Relaxed surfaces of PtCdIn2 (Cmcm)

Miller indices refer to the conventional cell with roughly a = 4.5 Å, b = 13.3 Å, c = 6.3 Å. A slab's termination, or an adsorbate's site, needn't be the most stable one. Unless it was free, the lattice is the bulk crystal's, which may come from another functional.

A (010) slab (8 Cd, 16 In and 8 Pt atoms), relaxed in r2SCAN:
32
Lattice="6.2529 0 0 0 8.8739 0 0 0 27.9788" pbc="T T F"
Cd 4.428 0 8.257
Cd 4.952 4.437 8.257
Pt 1.731 0 9.416
In 6.252 2.082 9.396
In 3.128 2.354 9.396
Pt 1.395 4.437 9.416
In 3.128 6.519 9.396
In 6.252 6.791 9.396
In 0.083 0 11.764
In 3.094 0 11.783
Pt 4.69 2.218 11.753
In 0.033 4.437 11.783
In 3.043 4.437 11.764
Pt 4.69 6.655 11.753
Cd 0 2.202 13.989
Cd 3.126 2.235 13.989
Cd 3.126 6.639 13.989
Cd 0 6.672 13.989
In 3.159 0 16.196
In 6.17 0 16.214
Pt 1.563 2.218 16.226
In 3.21 4.437 16.214
In 6.22 4.437 16.196
Pt 1.563 6.655 16.226
Pt 4.522 0 18.563
In 0.001 2.082 18.583
In 3.125 2.354 18.583
Pt 4.858 4.437 18.563
In 3.125 6.519 18.583
In 0.001 6.791 18.583
Cd 1.825 0 19.722
Cd 1.301 4.437 19.722

A (010) slab (4 Cd, 8 In and 4 Pt atoms), relaxed in r2SCAN with the first 5 atoms held:
16
Lattice="4.4369 0 0 0 6.2529 0 0 0 25.7542" pbc="T T F"
In 0 0.051 11.765
In 0 3.075 11.765
Pt 2.218 4.69 11.756
Cd 2.218 0 13.989
Cd 2.218 3.126 13.989
Cd 0 3.305 7.225
Cd 0 6.074 7.225
Pt 0 1.563 9.341
In 2.218 3.168 9.442
In 2.218 6.211 9.442
Pt 2.218 1.563 16.231
In 0 3.183 16.161
In 0 6.196 16.161
Pt 0 4.69 18.439
In 2.218 0.02 18.574
In 2.218 3.106 18.574

A (021) slab (12 Cd, 24 In and 12 Pt atoms), relaxed in r2SCAN:
48
Lattice="4.4369 0 0 0 18.475 0 0 0 28.1878" pbc="T T F"
Cd 0 0.308 7.312
In 0 13.189 7.886
In 2.218 3.776 8.04
In 0 7.496 8.712
In 2.218 16.642 8.745
Pt 2.218 13.997 9.121
Pt 0 4.811 9.193
Cd 2.218 11.284 9.35
Cd 0 2.145 9.711
Pt 2.218 8.652 9.88
Pt 0 17.851 9.862
In 2.218 5.933 10.384
In 0 15.069 10.467
In 2.218 0.511 11.042
In 0 9.775 11.02
Cd 2.218 13.308 11.747
Cd 0 4.287 11.84
In 2.218 7.981 12.561
In 0 17.152 12.564
In 0 11.802 13.239
In 2.218 2.558 13.257
Pt 0 9.067 13.733
Pt 2.218 18.28 13.721
Cd 2.218 15.553 14.039
Cd 0 6.383 14.148
Pt 0 3.655 14.467
Pt 2.218 12.868 14.455
In 0 0.903 14.931
In 2.218 10.134 14.949
In 2.218 4.784 15.624
In 0 13.955 15.627
Cd 2.218 17.649 16.348
Cd 0 8.627 16.441
In 0 2.95 17.146
In 2.218 12.16 17.168
In 2.218 6.867 17.721
In 0 16.002 17.804
Pt 2.218 4.084 18.325
Pt 0 13.283 18.308
Cd 2.218 1.316 18.477
Cd 0 10.652 18.837
Pt 2.218 17.124 18.995
Pt 0 7.939 19.066
In 0 5.294 19.443
In 2.218 14.439 19.476
In 0 18.159 20.148
In 2.218 8.746 20.302
Cd 2.218 3.153 20.876

A (041) slab (16 Cd, 32 In and 16 Pt atoms), relaxed in r2SCAN:
64
Lattice="8.8739 0 0 -2.2185 14.2348 0 0 0 26.3272" pbc="T T F"
Cd 6.65 11.697 7.514
In -0.021 7.682 7.737
In 6.658 4.235 7.81
In 4.462 7.649 7.76
In 2.22 4.065 8.004
Pt 6.651 9.125 8.444
Cd 0.015 0.01 8.608
Pt 2.226 9.068 8.571
Pt 0.001 5.251 8.929
Pt 4.443 5.199 8.956
Cd 2.218 12.467 9.024
In 0.02 10.477 9.21
In 4.418 10.484 9.219
In 2.218 6.656 9.848
In 6.663 6.678 9.863
Cd -0.02 2.75 9.963
Cd 4.439 2.733 10.108
In -0.049 13.167 10.713
In 4.481 13.177 10.722
In 6.644 9.308 11.222
Pt 0.001 0.429 11.334
In 2.225 9.257 11.333
Pt 4.428 0.32 11.355
Cd -0.013 5.336 11.625
Cd 4.455 5.425 11.641
Pt -0.007 10.701 12.004
Pt 4.44 10.72 12.025
In 2.234 1.764 12.168
In 6.637 1.759 12.169
In 2.207 12.108 12.786
In 6.662 12.149 12.767
Cd -0.07 8.22 13.134
Cd 4.507 8.261 13.193
In 2.23 4.372 13.541
In 6.649 4.331 13.56
In 0.019 0.487 14.158
In 4.421 0.482 14.16
Pt -0.003 5.761 14.303
Pt 4.444 5.779 14.323
Cd -0.018 11.056 14.687
Cd 4.45 11.144 14.702
Pt 6.654 1.817 14.993
Pt 2.227 1.925 14.972
In 2.212 7.224 14.994
In 6.667 7.172 15.105
In -0.044 3.303 15.606
In 4.486 3.313 15.614
Cd -0.002 13.748 16.219
Cd 4.457 13.73 16.364
In 2.219 9.824 16.479
In 6.648 9.803 16.465
In 0.019 5.996 17.108
In 4.417 6.004 17.117
Cd 2.219 4.013 17.303
Pt 4.436 11.23 17.398
Pt -0.006 11.282 17.371
Cd 6.641 2.235 17.72
Pt 2.211 7.413 17.757
Pt 6.66 7.356 17.883
In 2.217 12.415 18.323
In 6.653 12.245 18.518
In -0.025 8.831 18.567
In 4.458 8.799 18.59
Cd 6.661 4.783 18.813

A (111) slab (12 Cd, 24 In and 12 Pt atoms), relaxed in r2SCAN:
48
Lattice="7.6672 0 0 2.5676 14.072 0 0 0 24.8705" pbc="T T F"
In 5.271 4.632 7.7
Cd 0.12 0.337 7.826
In 6.587 11.692 7.757
In 1.379 2.841 8.112
In 2.725 9.867 8.262
Pt 9.03 12.198 8.723
Cd 4.928 0.461 8.829
Pt 7.643 5.054 8.799
Cd 6.527 7.522 8.894
Pt 3.844 2.945 9.225
Pt 5.228 9.899 9.252
In 2.582 5.383 9.458
In 4.034 12.377 9.507
In 6.449 2.988 10.139
In 7.83 10.08 10.112
Cd 3.898 7.968 10.632
Cd 2.583 1.012 10.698
In 8.911 12.882 11.328
In 7.623 5.842 11.362
In 3.804 3.565 11.888
In 5.087 10.561 11.91
Pt 2.593 6.079 12.101
Pt 3.875 13.113 12.114
Cd 7.661 1.384 12.415
Cd 8.993 8.443 12.455
Pt 6.394 3.748 12.769
Pt 7.68 10.787 12.756
In 5.183 6.263 12.983
In 6.467 13.338 12.961
In 1.364 3.986 13.508
In 2.643 11.018 13.542
Cd 5.089 1.86 14.238
Cd 6.403 8.815 14.172
In 2.538 6.839 14.732
In 3.724 13.82 14.758
In 6.404 4.445 15.412
In 7.52 11.522 15.364
Pt 5.143 6.882 15.645
Pt 6.326 14.001 15.618
Cd 2.459 2.306 15.976
Cd 4.059 9.366 16.042
Pt 1.344 4.774 16.072
Pt 2.524 11.702 16.147
In 8.829 14.033 16.608
In 7.607 6.987 16.759
Cd 8.867 9.491 17.044
In 4.967 12.208 17.114
In 3.716 5.196 17.171

A (021) slab (18 Cd, 36 In and 18 Pt atoms), relaxed in r2SCAN with the first 24 atoms held:
72
Lattice="9.5002 0 0 3.1083 12.9428 0 0 0 27.4301" pbc="T T F"
In 9.519 2.277 11.793
In 10.555 6.591 11.793
In 11.591 10.906 11.793
In 4.277 3.536 12.503
In 5.313 7.85 12.503
In 6.349 12.165 12.503
Pt 1.606 4.177 12.975
Pt 2.642 8.492 12.975
Pt 3.678 12.806 12.975
Cd 7.442 0.494 13.336
Cd 8.478 4.808 13.336
Cd 9.515 9.123 13.336
Pt 4.815 1.125 13.698
Pt 5.851 5.44 13.698
Pt 6.887 9.754 13.698
In 2.144 1.767 14.169
In 3.18 6.081 14.169
In 4.216 10.395 14.169
In 6.402 3.026 14.88
In 7.438 7.34 14.88
In 8.474 11.654 14.88
Cd 0 0 15.638
Cd 1.036 4.314 15.638
Cd 2.072 8.629 15.638
In 7.735 11.838 7.132
In 5.613 3.22 7.186
In 6.644 7.54 7.177
In 8.539 0.226 7.965
In 9.58 4.553 7.972
In 10.616 8.87 7.95
Pt 5.918 0.861 8.398
Pt 6.957 5.184 8.404
Pt 7.993 9.5 8.392
Cd 3.267 1.487 8.624
Cd 4.3 5.834 8.612
Cd 5.339 10.143 8.607
Pt 0.688 2.12 9.12
Pt 1.716 6.441 9.119
Pt 2.756 10.75 9.115
In 7.52 2.76 9.654
In 8.543 7.086 9.671
In 9.576 11.391 9.681
In 2.314 4.015 10.26
In 3.334 8.332 10.266
In 4.374 12.642 10.265
Cd 5.283 1.02 11.016
Cd 6.3 5.318 11.013
Cd 7.344 9.639 11.01
In 4.132 1.269 16.368
In 5.201 5.62 16.372
In 6.286 9.889 16.377
In 10.415 11.193 16.976
In 8.428 2.546 17.08
In 9.382 6.861 17.096
Pt 5.777 3.181 17.531
Cd 3.116 3.825 17.707
Pt 6.694 7.474 17.689
Pt 7.739 11.871 17.68
Cd 4.138 8.471 17.912
Cd 5.033 12.115 17.914
Pt 8.93 0.123 18.289
Pt 10.035 4.444 18.283
Pt 10.952 8.776 18.274
In 8.351 9.412 18.73
In 6.404 0.743 18.802
In 7.489 5.045 18.827
In 1.043 2.022 19.386
In 2.096 6.363 19.371
Cd 3.67 0.76 19.735
Cd 5.028 6.294 19.738
In 12.037 10.781 19.655
Cd 4.967 3.38 20.184
